Relaxed structures: NbTaMo4

Shear strain was applied to NbTaMo4 between [100] and [001]. The strain is the decrease of the right angle between them, in hundredths of a radian. Indices refer to the conventional cell of the ordered crystal (Cmmm). On the tetragonal axes of the simpler crystal in which Nb and Ta aren't told apart, [001] is of the type <110> and [100] is of the type <110>. Only the atoms relaxed in the strained cells.

NbTaMo4 (Cmmm), relaxed in vdW-DF2 (VASP):
{"group": "Cmmm", "cell": {"a": 4.618, "b": 9.857, "c": 4.619}, "sites": [["Mo", "4i", 0, 0.3298, 0], ["Mo", "4j", 0, 0.1705, 0.5], ["Nb", "2a", 0, 0, 0], ["Ta", "2c", 0, 0.5, 0.5]]}

NbTaMo4 (Cmmm), relaxed in r2SCAN+rVV10 (our DFT code):
{"group": "Cmmm", "cell": {"a": 4.501, "b": 9.609, "c": 4.499}, "sites": [["Mo", "4i", 0, 0.3296, 0], ["Mo", "4j", 0, 0.1708, 0.5], ["Nb", "2a", 0, 0, 0], ["Ta", "2c", 0, 0.5, 0.5]]}

NbTaMo4 (Cmmm), relaxed in HISS (our DFT code):
{"group": "Cmmm", "cell": {"a": 4.482, "b": 9.591, "c": 4.487}, "sites": [["Mo", "4i", 0, 0.3282, 0], ["Mo", "4j", 0, 0.1722, 0.5], ["Nb", "2a", 0, 0, 0], ["Ta", "2c", 0, 0.5, 0.5]]}

NbTaMo4 (Cmmm), relaxed in LDA (SIESTA):
{"group": "Cmmm", "cell": {"a": 4.461, "b": 9.505, "c": 4.462}, "sites": [["Mo", "4i", 0, 0.3302, 0], ["Mo", "4j", 0, 0.1701, 0.5], ["Nb", "2a", 0, 0, 0], ["Ta", "2c", 0, 0.5, 0.5]]}

NbTaMo4 (Cmmm), +1.5% shear strain between [100] and [001], relaxed in r2SCAN (our DFT code):
{"group": "C2/m", "cell": {"a": 4.511, "b": 9.634, "c": 4.511, "beta": 90.86}, "sites": [["Mo", "4g", 0, 0.3295, 0], ["Mo", "4h", 0, 0.1709, 0.5], ["Nb", "2a", 0, 0, 0], ["Ta", "2d", 0, 0.5, 0.5]]}

NbTaMo4 (Cmmm), +1.5% shear strain between [100] and [001], relaxed in PBEsol (our DFT code):
{"group": "C2/m", "cell": {"a": 4.482, "b": 9.561, "c": 4.482, "beta": 90.86}, "sites": [["Mo", "4g", 0, 0.3298, 0], ["Mo", "4h", 0, 0.1705, 0.5], ["Nb", "2a", 0, 0, 0], ["Ta", "2d", 0, 0.5, 0.5]]}

NbTaMo4 (Cmmm), +1.5% shear strain between [100] and [001], relaxed in vdW-DF2 (VASP):
{"group": "C2/m", "cell": {"a": 4.618, "b": 9.857, "c": 4.618, "beta": 90.86}, "sites": [["Mo", "4g", 0, 0.3298, 0], ["Mo", "4h", 0, 0.1705, 0.5], ["Nb", "2a", 0, 0, 0], ["Ta", "2d", 0, 0.5, 0.5]]}

NbTaMo4 (Cmmm), +1.5% shear strain between [100] and [001], relaxed in r2SCAN+rVV10 (our DFT code):
{"group": "C2/m", "cell": {"a": 4.501, "b": 9.609, "c": 4.499, "beta": 90.86}, "sites": [["Mo", "4g", 0, 0.3296, 0], ["Mo", "4h", 0, 0.1708, 0.5], ["Nb", "2a", 0, 0, 0], ["Ta", "2d", 0, 0.5, 0.5]]}

NbTaMo4 (Cmmm), +1.5% shear strain between [100] and [001], relaxed in HISS (our DFT code):
{"group": "C2/m", "cell": {"a": 4.482, "b": 9.592, "c": 4.486, "beta": 90.86}, "sites": [["Mo", "4g", 0, 0.3282, 0], ["Mo", "4h", 0, 0.1722, 0.5], ["Nb", "2a", 0, 0, 0], ["Ta", "2d", 0, 0.5, 0.5]]}

NbTaMo4 (Cmmm), +3% shear strain between [100] and [001], relaxed in r2SCAN (our DFT code):
{"group": "C2/m", "cell": {"a": 4.511, "b": 9.634, "c": 4.512, "beta": 91.72}, "sites": [["Mo", "4g", 0, 0.3295, 0], ["Mo", "4h", 0, 0.1709, 0.5], ["Nb", "2a", 0, 0, 0], ["Ta", "2d", 0, 0.5, 0.5]]}

NbTaMo4 (Cmmm), +3% shear strain between [100] and [001], relaxed in PBEsol (our DFT code):
{"group": "C2/m", "cell": {"a": 4.482, "b": 9.561, "c": 4.482, "beta": 91.72}, "sites": [["Mo", "4g", 0, 0.3298, 0], ["Mo", "4h", 0, 0.1705, 0.5], ["Nb", "2a", 0, 0, 0], ["Ta", "2d", 0, 0.5, 0.5]]}

NbTaMo4 (Cmmm), +3% shear strain between [100] and [001], relaxed in vdW-DF2 (VASP):
{"group": "C2/m", "cell": {"a": 4.619, "b": 9.857, "c": 4.619, "beta": 91.72}, "sites": [["Mo", "4g", 0, 0.3298, 0], ["Mo", "4h", 0, 0.1705, 0.5], ["Nb", "2a", 0, 0, 0], ["Ta", "2d", 0, 0.5, 0.5]]}

NbTaMo4 (Cmmm), +3% shear strain between [100] and [001], relaxed in r2SCAN+rVV10 (our DFT code):
{"group": "C2/m", "cell": {"a": 4.502, "b": 9.609, "c": 4.5, "beta": 91.72}, "sites": [["Mo", "4g", 0, 0.3296, 0], ["Mo", "4h", 0, 0.1708, 0.5], ["Nb", "2a", 0, 0, 0], ["Ta", "2d", 0, 0.5, 0.5]]}

NbTaMo4 (Cmmm), +3% shear strain between [100] and [001], relaxed in HISS (our DFT code):
{"group": "C2/m", "cell": {"a": 4.483, "b": 9.592, "c": 4.487, "beta": 91.72}, "sites": [["Mo", "4g", 0, 0.3282, 0], ["Mo", "4h", 0, 0.1722, 0.5], ["Nb", "2a", 0, 0, 0], ["Ta", "2d", 0, 0.5, 0.5]]}

NbTaMo4 (Cmmm), +4.5% shear strain between [100] and [001], relaxed in r2SCAN (our DFT code):
{"group": "C2/m", "cell": {"a": 4.512, "b": 9.634, "c": 4.512, "beta": 92.58}, "sites": [["Mo", "4g", 0, 0.3295, 0], ["Mo", "4h", 0, 0.1709, 0.5], ["Nb", "2a", 0, 0, 0], ["Ta", "2d", 0, 0.5, 0.5]]}

NbTaMo4 (Cmmm), +4.5% shear strain between [100] and [001], relaxed in PBEsol (our DFT code):
{"group": "C2/m", "cell": {"a": 4.483, "b": 9.561, "c": 4.483, "beta": 92.58}, "sites": [["Mo", "4g", 0, 0.3298, 0], ["Mo", "4h", 0, 0.1705, 0.5], ["Nb", "2a", 0, 0, 0], ["Ta", "2d", 0, 0.5, 0.5]]}

NbTaMo4 (Cmmm), +4.5% shear strain between [100] and [001], relaxed in vdW-DF2 (VASP):
{"group": "C2/m", "cell": {"a": 4.62, "b": 9.857, "c": 4.62, "beta": 92.58}, "sites": [["Mo", "4g", 0, 0.3298, 0], ["Mo", "4h", 0, 0.1705, 0.5], ["Nb", "2a", 0, 0, 0], ["Ta", "2d", 0, 0.5, 0.5]]}

NbTaMo4 (Cmmm), +4.5% shear strain between [100] and [001], relaxed in r2SCAN+rVV10 (our DFT code):
{"group": "C2/m", "cell": {"a": 4.502, "b": 9.609, "c": 4.501, "beta": 92.58}, "sites": [["Mo", "4g", 0, 0.3296, 0], ["Mo", "4h", 0, 0.1708, 0.5], ["Nb", "2a", 0, 0, 0], ["Ta", "2d", 0, 0.5, 0.5]]}

NbTaMo4 (Cmmm), +4.5% shear strain between [100] and [001], relaxed in HISS (our DFT code):
{"group": "C2/m", "cell": {"a": 4.483, "b": 9.592, "c": 4.487, "beta": 92.58}, "sites": [["Mo", "4g", 0, 0.3282, 0], ["Mo", "4h", 0, 0.1722, 0.5], ["Nb", "2a", 0, 0, 0], ["Ta", "2d", 0, 0.5, 0.5]]}

NbTaMo4 (Cmmm), +4.5% shear strain between [100] and [001], relaxed in HSE06 (our DFT code):
{"group": "C2/m", "cell": {"a": 4.493, "b": 9.601, "c": 4.491, "beta": 92.58}, "sites": [["Mo", "4g", 0, 0.3288, 0], ["Mo", "4h", 0, 0.1715, 0.5], ["Nb", "2a", 0, 0, 0], ["Ta", "2d", 0, 0.5, 0.5]]}

NbTaMo4 (Cmmm), +4.5% shear strain between [100] and [001], relaxed in LDA (SIESTA):
{"group": "C2/m", "cell": {"a": 4.463, "b": 9.504, "c": 4.463, "beta": 92.58}, "sites": [["Mo", "4g", 0, 0.3302, 0], ["Mo", "4h", 0, 0.1701, 0.5], ["Nb", "2a", 0, 0, 0], ["Ta", "2d", 0, 0.5, 0.5]]}
